Relaxed surfaces of AlScF6 (R-3)

Miller indices refer to the conventional cell with roughly a = 5.3 Å, c = 13.2 Å. A slab's termination, or an adsorbate's site, needn't be the most stable one. Unless it was free, the lattice is the bulk crystal's, which may come from another functional.

A (01-12) slab (3 Al, 18 F and 3 Sc atoms), relaxed in r2SCAN:
24
Lattice="5.2191 0 0 0 5.3423 0 0 0 26.3114" pbc="T T F"
F 3.047 2.642 7.479
F 0.989 1.363 9.008
F 1.225 4.243 8.987
Sc 2.562 2.685 9.234
Al 0.004 0.021 9.566
F 3.839 1.104 9.634
F 4.082 4.03 9.626
F 0.502 0.061 11.219
F 2.23 2.727 11.378
F 4.037 1.712 12.864
F 3.656 4.245 12.853
Sc 0 0.122 13.156
Al 2.61 2.793 13.156
F 1.182 3.873 13.447
F 1.563 1.341 13.459
F 2.989 2.859 14.934
F 4.717 0.183 15.092
Al 5.215 0.222 16.746
F 1.137 1.556 16.686
F 1.381 4.482 16.677
Sc 2.657 2.9 17.077
F 3.994 1.343 17.324
F 4.23 4.223 17.303
F 2.172 2.944 18.833

A (11-20) slab (4 Al, 24 F and 4 Sc atoms), relaxed in r2SCAN with the first 12 atoms held:
32
Lattice="5.3423 0 0 0.2434 7.4646 0 0 0 25.0934" pbc="T T F"
F 5.525 5.706 10.844
Al 0 0 11.242
Sc 0.122 3.732 11.242
F 0.061 1.759 11.64
F 1.698 7.182 12.271
F 3.859 4.019 12.424
F 4.52 7.178 12.669
F 1.338 4.015 12.822
F 2.732 1.973 13.453
Sc 2.671 0 13.851
Al 2.793 3.732 13.851
F 2.853 5.491 14.249
F 2.368 4.185 7.205
F 4.168 7.022 7.354
F 2.753 1.95 8.35
Al 2.807 3.719 8.725
Sc 2.995 7.411 8.693
F 2.845 5.464 9.29
F 4.359 3.485 9.537
F 0.994 0.261 9.77
F 1.687 3.401 10.047
F 3.859 0.309 10.285
F 4.276 3.424 14.808
F 1.106 0.331 15.046
F 1.799 3.471 15.323
F 3.776 0.247 15.556
F 0.191 5.733 15.804
Al 5.328 0.014 16.368
Sc 5.384 3.785 16.4
F 5.382 1.782 16.743
F 4.211 4.175 17.74
F 0.669 7.012 17.889

A (10-14) slab (4 Al, 24 F and 4 Sc atoms), relaxed in r2SCAN with the first 12 atoms held:
32
Lattice="5.2191 0 0 0 7.4685 0 0 0 25.322" pbc="T T F"
Sc 2.61 0.261 11.326
F 2.212 2.236 11.329
Al 2.61 3.995 11.326
F 3.008 5.755 11.323
F 4.037 3.674 12.382
F 1.029 7.408 12.533
F 1.58 4.23 12.789
F 3.792 0.496 12.94
Al 0 0.174 13.996
F 0.398 1.934 13.993
Sc 0 3.908 13.996
F 4.821 5.883 13.999
F 4.804 0.475 7.158
F 1.191 4.38 7.298
Al 0.013 0.372 8.746
Sc 0.075 4.123 8.716
F 0.416 2.135 8.834
F 4.812 6.084 8.859
F 1.522 0.026 9.608
F 3.56 3.768 9.819
F 4.14 0.655 10.105
F 1.155 4.365 10.348
F 1.455 7.274 14.974
F 3.688 3.514 15.217
F 4.269 0.402 15.503
F 1.088 4.144 15.714
F 2.193 2.035 16.488
F 3.016 5.554 16.463
Sc 2.535 0.046 16.606
Al 2.596 3.798 16.576
F 1.419 7.258 18.024
F 3.025 3.695 18.164
